Relaxed structures: Pnma PtSi(100) on Pm-3m SrTiO3(110)

5 cells of PtSi(100) on 5 of SrTiO3(110), with [011] along [1-11]; the film is strained by +3.4% and −2.7% in the plane and −0.6% along its normal. The learned potential PET-MAD placed the film on the substrate, for up to three pairs of terminations. DFT then relaxed up to 6 Å on each side of the interface, with the rest of the substrate held and the rest of the film rigid, and the same atoms of each slab alone.

The interface (105 O, 50 Pt, 50 Si, 35 Sr and 35 Ti atoms), relaxed in r2SCAN+rVV10:
275
Lattice="3.902 5.5182 0 -11.7059 11.0365 0 0 0 48" pbc="T T F"
O -1.948 4.438 7.437
O 1.954 4.438 7.437
O -9.752 9.956 7.437
O -5.85 9.956 7.437
O -1.948 9.956 7.437
O 0.002 2.602 8.342
O -7.802 8.12 8.342
O -3.9 8.12 8.342
O 0.002 8.12 8.342
O -7.802 13.638 8.342
Sr 0.001 0.075 8.519
Ti -1.95 3.034 8.465
Ti 1.952 3.034 8.465
Sr -3.9 5.593 8.519
Sr 0.001 5.593 8.519
Ti -5.852 8.552 8.465
Ti -1.95 8.552 8.465
Sr -7.802 11.111 8.519
Sr -3.901 11.111 8.519
Ti -5.852 14.07 8.465
O -5.852 6.721 9.755
O -1.95 6.721 9.755
O 1.952 6.721 9.755
O -9.754 12.239 9.755
O -5.852 12.239 9.755
O -1.951 3.964 10.015
O 1.95 3.964 10.015
O -9.755 9.482 10.015
O -5.854 9.482 10.015
O -1.952 9.482 10.015
Ti -5.851 5.583 11.243
Ti -1.949 5.583 11.243
Ti 1.953 5.583 11.243
Ti -9.753 11.101 11.243
Ti -5.851 11.102 11.243
Sr 0.001 2.793 11.289
O -3.902 5.502 11.251
O 0 5.502 11.251
Sr -7.803 8.312 11.289
Sr -3.901 8.312 11.289
Sr 0.001 8.312 11.289
O -7.804 11.02 11.251
O -3.902 11.02 11.251
Sr -7.803 13.83 11.289
O -7.804 16.538 11.251
O -1.951 4.139 12.635
O 1.951 4.139 12.635
O -5.853 6.898 12.635
O -1.951 6.898 12.635
O 1.951 6.898 12.635
O -9.755 9.657 12.635
O -5.853 9.657 12.635
O -1.951 9.657 12.635
O -9.755 12.416 12.635
O -5.853 12.416 12.635
Sr 0 0 14.015
Ti -1.951 2.759 14.015
O 0 2.759 14.015
Ti 1.951 2.759 14.015
Sr -3.902 5.518 14.015
Sr 0 5.518 14.015
O -7.804 8.277 14.015
Ti -5.853 8.277 14.015
O -3.902 8.277 14.015
Ti -1.951 8.277 14.015
O 0 8.277 14.015
Sr -7.804 11.037 14.015
Sr -3.902 11.037 14.015
O -7.804 13.796 14.015
Ti -5.853 13.796 14.015
O -1.951 4.139 15.395
O 1.951 4.139 15.395
O -5.853 6.898 15.395
O -1.951 6.898 15.395
O 1.951 6.898 15.395
O -9.755 9.657 15.395
O -5.853 9.657 15.395
O -1.951 9.657 15.395
O -9.755 12.416 15.395
O -5.853 12.416 15.395
O 0 0 16.774
Sr 0 2.759 16.774
Ti -5.853 5.518 16.774
O -3.902 5.518 16.774
Ti -1.951 5.518 16.774
O 0 5.518 16.774
Ti 1.951 5.518 16.774
Sr -7.804 8.277 16.774
Sr -3.902 8.277 16.774
Sr 0 8.277 16.774
Ti -9.755 11.037 16.774
O -7.804 11.037 16.774
Ti -5.853 11.037 16.774
O -3.902 11.037 16.774
Sr -7.804 13.796 16.774
O -1.951 4.139 18.154
O 1.951 4.139 18.154
O -5.853 6.898 18.154
O -1.951 6.898 18.154
O 1.951 6.898 18.154
O -9.755 9.657 18.154
O -5.853 9.657 18.154
O -1.951 9.657 18.154
O -9.755 12.416 18.154
O -5.853 12.416 18.154
Sr 0 0 19.533
Ti -1.951 2.759 19.533
O 0 2.759 19.533
Ti 1.951 2.759 19.533
Sr -3.902 5.518 19.533
Sr 0 5.518 19.533
O -7.804 8.277 19.533
Ti -5.853 8.277 19.533
O -3.902 8.277 19.533
Ti -1.951 8.277 19.533
O 0 8.277 19.533
Sr -7.804 11.037 19.533
Sr -3.902 11.037 19.533
O -7.804 13.796 19.533
Ti -5.853 13.796 19.533
O 1.965 4.182 20.847
O -1.976 4.18 20.875
O -9.727 9.701 20.887
O -5.867 9.697 20.91
O -1.951 9.698 20.875
O -5.862 6.937 21.004
O -1.975 6.936 21.003
O 1.977 6.931 20.984
O -9.755 12.456 21.014
O -5.836 12.462 21.02
Sr -0.023 2.752 22.19
Sr -7.769 8.24 22.233
Sr -0.003 8.304 22.238
Sr -7.789 13.791 22.221
Ti -1.978 5.521 22.275
O -0.006 5.509 22.254
Ti 1.916 5.53 22.275
Sr -3.925 8.264 22.28
Ti -9.721 11.029 22.28
Ti -5.85 11.005 22.296
O -3.934 10.982 22.345
O -7.773 11.074 22.319
Ti -5.843 5.541 22.357
O -3.911 5.493 22.353
O -7.773 16.498 22.354
O 1.909 3.849 23.457
O -1.853 3.951 23.512
O -1.999 9.446 23.522
O -9.605 9.441 23.559
O -5.959 9.481 23.649
O 1.906 6.639 23.819
O -5.959 6.732 23.859
O -1.958 6.693 23.86
O -9.664 12.159 23.891
O -5.767 12.314 23.955
Ti 1.882 2.722 24.887
Sr 3.818 5.497 24.916
Ti -1.893 8.274 24.934
O 0.011 8.255 24.925
O 0.034 2.488 25.02
Ti -1.951 2.875 24.982
Sr -0.051 5.487 24.996
Sr -3.913 11.072 25.027
O -7.78 13.759 24.996
Ti -5.957 13.905 25.005
O -3.885 8.061 25.057
Ti -5.695 8.399 25.191
Sr -7.654 11.048 25.184
Sr -3.819 5.499 25.432
O -7.897 8.153 25.709
O 1.894 4.383 25.941
O -2.107 9.868 26.111
O -9.828 10.133 26.054
O -1.826 4.111 26.192
O -5.658 9.815 26.215
Si -8.003 8.086 27.438
Si -1.325 6.92 27.477
Si -9.828 10.868 27.531
Si 1.884 4.194 27.563
Si -2.287 10.138 27.727
Pt -9.086 13.048 28.088
Pt -6.084 6.907 28.286
Pt -6.148 12.687 28.416
Pt 0.686 5.969 28.453
Pt -4.53 9.346 28.562
Pt -7.822 10.171 28.596
Pt -1.626 2.802 28.699
Pt -3.298 6.069 28.669
Pt -0.544 8.858 28.665
Pt -7.919 15.974 28.758
Si 0.437 1.747 29.127
Si -4.263 11.57 29.26
Si -1.271 4.989 29.385
Si -2.724 8.178 29.495
Si -5.966 14.747 29.558
Si -6.35 8.846 30.213
Si -7.895 12.121 30.237
Si -4.837 5.506 30.378
Si 0.712 7.708 30.408
Si 2.184 4.407 30.468
Pt -6.849 6.67 31.204
Pt -9.962 13.211 31.158
Pt 0.206 5.534 31.332
Pt -1.041 2.968 31.412
Pt -2.656 6.285 31.449
Pt -1.4 8.89 31.415
Pt -4.221 9.599 31.396
Pt -8.363 9.949 31.372
Pt -11.228 10.631 31.448
Pt -5.794 12.906 31.367
Si -3.054 4.085 32.286
Si 2.429 6.317 32.311
Si -4.662 7.42 32.274
Si -6.184 10.71 32.26
Si -7.792 13.953 32.255
Si 0.473 3.547 33.14
Si -1.088 6.859 33.14
Si -8.111 7.962 33.14
Si -2.649 10.169 33.14
Si -9.672 11.273 33.14
Pt -1.728 2.798 34.149
Pt 0.917 5.704 34.096
Pt -3.288 6.109 34.149
Pt -6.106 6.808 34.096
Pt -0.644 9.015 34.096
Pt -4.849 9.42 34.149
Pt -7.667 10.118 34.096
Pt -6.41 12.731 34.149
Pt -9.228 13.429 34.096
Pt -7.971 16.042 34.149
Si 0.277 1.643 35.1
Si -1.283 4.954 35.1
Si -2.844 8.265 35.1
Si -9.868 9.369 35.1
Si -4.405 11.576 35.1
Si 2.261 4.436 35.979
Si -4.762 5.54 35.979
Si 0.701 7.747 35.979
Si -6.323 8.851 35.979
Si -7.884 12.162 35.979
Pt 0.262 5.564 36.839
Pt -6.761 6.668 36.839
Pt -1.298 8.875 36.839
Pt -8.322 9.979 36.839
Pt -9.883 13.29 36.839
Pt -0.993 2.946 36.92
Pt -2.554 6.257 36.92
Pt -4.115 9.568 36.92
Pt -11.139 10.671 36.92
Pt -5.676 12.879 36.92
Si -3.01 4.082 37.975
Si 2.453 6.289 37.975
Si -4.571 7.393 37.975
Si -6.131 10.704 37.975
Si -7.692 14.015 37.975
Si 0.44 3.559 38.809
Si -1.121 6.87 38.809
Si -8.144 7.973 38.809
Si -2.682 10.181 38.809
Si -9.705 11.284 38.809
Pt 0.784 5.72 39.639
Pt -6.24 6.824 39.639
Pt -0.777 9.031 39.639
Pt -7.801 10.135 39.639
Pt -9.362 13.446 39.639
Pt -1.674 2.726 39.746
Pt -3.235 6.037 39.746
Pt -4.796 9.348 39.746
Pt -6.357 12.659 39.746
Pt -7.918 15.97 39.746
Si 0.27 1.584 40.558
Si -1.291 4.895 40.558
Si -2.852 8.206 40.558
Si -9.875 9.31 40.558
Si -4.412 11.517 40.558

The strained slab of Pnma PtSi(100) alone (50 Pt and 50 Si atoms), relaxed in r2SCAN+rVV10:
100
Lattice="3.902 5.5182 0 -11.7059 11.0365 0 0 0 25.92" pbc="T T F"
Si 0.566 3.495 6.465
Si -0.995 6.806 6.465
Si -8.018 7.91 6.466
Si -2.556 10.117 6.465
Si -9.58 11.221 6.465
Pt 0.954 5.662 7.296
Pt -6.069 6.765 7.296
Pt -0.607 8.972 7.296
Pt -7.631 10.076 7.296
Pt -9.191 13.387 7.296
Pt -1.47 2.654 7.469
Pt -3.031 5.965 7.469
Pt -4.592 9.275 7.469
Pt -6.152 12.586 7.469
Pt -7.714 15.897 7.469
Si 0.418 1.519 8.259
Si -1.142 4.83 8.26
Si -2.703 8.141 8.259
Si -9.727 9.245 8.259
Si -4.264 11.452 8.259
Si 2.218 4.406 9.079
Si -4.806 5.509 9.079
Si 0.657 7.717 9.079
Si -6.367 8.82 9.079
Si -7.927 12.131 9.079
Pt 0.164 5.595 10.15
Pt -6.859 6.698 10.15
Pt -1.397 8.905 10.15
Pt -8.42 10.009 10.15
Pt -9.981 13.32 10.15
Pt -1.127 3.031 10.265
Pt -2.688 6.342 10.264
Pt -4.249 9.653 10.264
Pt -11.272 10.757 10.264
Pt -5.81 12.964 10.265
Si -3.105 4.12 11.098
Si 2.357 6.327 11.098
Si -4.666 7.431 11.098
Si -6.227 10.742 11.098
Si -7.788 14.053 11.098
Si 0.493 3.518 11.978
Si -1.067 6.829 11.978
Si -8.091 7.933 11.978
Si -2.628 10.14 11.978
Si -9.652 11.244 11.978
Pt 0.937 5.675 12.934
Pt -6.086 6.778 12.934
Pt -0.623 8.986 12.934
Pt -7.647 10.089 12.934
Pt -9.208 13.4 12.934
Pt -1.707 2.769 12.987
Pt -3.268 6.08 12.987
Pt -4.829 9.39 12.987
Pt -6.39 12.701 12.987
Pt -7.95 16.012 12.987
Si 0.298 1.614 13.939
Si -1.263 4.925 13.939
Si -2.824 8.236 13.939
Si -9.847 9.339 13.939
Si -4.385 11.547 13.939
Si 2.282 4.407 14.817
Si -4.742 5.511 14.817
Si 0.721 7.718 14.817
Si -6.302 8.822 14.817
Si -7.863 12.132 14.817
Pt 0.283 5.535 15.677
Pt -6.741 6.639 15.677
Pt -1.278 8.846 15.677
Pt -8.302 9.95 15.677
Pt -9.862 13.261 15.677
Pt -0.973 2.916 15.758
Pt -2.534 6.227 15.758
Pt -4.095 9.538 15.758
Pt -11.118 10.642 15.758
Pt -5.655 12.849 15.758
Si -2.989 4.053 16.813
Si 2.473 6.26 16.813
Si -4.55 7.364 16.813
Si -6.111 10.675 16.813
Si -7.672 13.986 16.813
Si 0.46 3.529 17.647
Si -1.1 6.84 17.647
Si -8.124 7.944 17.647
Si -2.661 10.151 17.647
Si -9.685 11.255 17.647
Pt 0.804 5.691 18.477
Pt -6.219 6.795 18.477
Pt -0.757 9.002 18.477
Pt -7.78 10.105 18.477
Pt -9.341 13.416 18.477
Pt -1.654 2.697 18.584
Pt -3.215 6.008 18.584
Pt -4.775 9.319 18.584
Pt -6.336 12.63 18.584
Pt -7.897 15.941 18.584
Si 0.29 1.555 19.396
Si -1.27 4.866 19.396
Si -2.831 8.177 19.396
Si -4.392 11.488 19.396
Si -5.953 14.799 19.396
